Relaxed structures: V2Ru

In V2Ru, a fraction x of the V atoms was replaced by Nb. Every composition used one cell of 12 atoms with 8 of these sites, and the atoms and the lattice relaxed.

V2Ru (C2/m), relaxed in PBEsol:
{"group": "C2/m", "cell": {"a": 4.167, "b": 4.171, "c": 4.935, "beta": 114.92}, "sites": [["Ru", "2a", 0, 0, 0], ["V", "4i", 0.1693, 0.5, 0.3389]]}

V2Ru (C2/m), relaxed in r2SCAN:
{"group": "C2/m", "cell": {"a": 4.19, "b": 4.193, "c": 4.968, "beta": 114.88}, "sites": [["Ru", "2a", 0, 0, 0], ["V", "4i", 0.1688, 0.5, 0.3376]]}

V2Ru (C2/m), relaxed in HSE06:
{"group": "C2/m", "cell": {"a": 4.165, "b": 4.156, "c": 4.951, "beta": 114.71}, "sites": [["Ru", "2a", 0, 0, 0], ["V", "4i", 0.1686, 0.5, 0.3379]]}

NbV7Ru4 (Cm), relaxed in r2SCAN:
{"group": "Cm", "cell": {"a": 8.475, "b": 8.479, "c": 5.022, "beta": 114.88}, "sites": [["Nb", "2a", 0.3331, 0, 0.3314], ["Ru", "2a", 0.0033, 0.5, 0.9971], ["Ru", "2a", 0.495, 0.5, 0.9954], ["Ru", "4b", 0.2496, 0.254, 0.9978], ["V", "2a", 0.1614, 0, 0.6614], ["V", "2a", 0.1698, 0.5, 0.6648], ["V", "2a", 0.3343, 0.5, 0.3389], ["V", "4b", 0.0851, 0.2503, 0.3404], ["V", "4b", 0.4169, 0.2533, 0.6673]]}

NbVRu (Cm), relaxed in PBEsol:
{"group": "Cm", "cell": {"a": 4.34, "b": 4.345, "c": 5.131, "beta": 114.97}, "sites": [["Nb", "2a", 0.1682, 0.5, 0.3366], ["Ru", "2a", 0.4952, 0.5, 0.9905], ["V", "2a", 0.3366, 0, 0.673]]}

NbVRu (Cm), relaxed in r2SCAN:
{"group": "Cm", "cell": {"a": 4.363, "b": 4.37, "c": 5.176, "beta": 114.9}, "sites": [["Nb", "2a", 0.168, 0.5, 0.336], ["Ru", "2a", 0.4949, 0.5, 0.9898], ["V", "2a", 0.337, 0, 0.6742]]}

NbVRu (Cm), relaxed in HSE06:
{"group": "Cm", "cell": {"a": 4.335, "b": 4.338, "c": 5.168, "beta": 114.79}, "sites": [["Nb", "2a", 0.1686, 0.5, 0.3368], ["Ru", "2a", 0.4941, 0.5, 0.9882], ["V", "2a", 0.3373, 0, 0.675]]}

Nb3VRu2 (Pm), relaxed in PBEsol:
{"group": "Pm", "cell": {"a": 4.424, "b": 4.426, "c": 5.217, "beta": 115.03}, "sites": [["Nb", "1a", 0.3317, 0, 0.6634], ["Nb", "1a", 0.6608, 0, 0.3218], ["Nb", "1b", 0.837, 0.5, 0.6738], ["Ru", "1a", 0.9999, 0, 0.9996], ["Ru", "1b", 0.5037, 0.5, 0.0072], ["V", "1b", 0.1669, 0.5, 0.3342]]}

Nb3VRu2 (Pm), relaxed in r2SCAN:
{"group": "Pm", "cell": {"a": 4.448, "b": 4.451, "c": 5.268, "beta": 114.93}, "sites": [["Nb", "1a", 0.3317, 0, 0.6634], ["Nb", "1a", 0.66, 0, 0.3201], ["Nb", "1b", 0.8375, 0.5, 0.6748], ["Ru", "1a", 0.9998, 0, 0.9997], ["Ru", "1b", 0.5039, 0.5, 0.0076], ["V", "1b", 0.1671, 0.5, 0.3345]]}

Nb2Ru (C2/m), relaxed in PBEsol:
{"group": "C2/m", "cell": {"a": 4.503, "b": 4.51, "c": 5.283, "beta": 115.14}, "sites": [["Nb", "4i", 0.163, 0.5, 0.3262], ["Ru", "2a", 0, 0, 0]]}
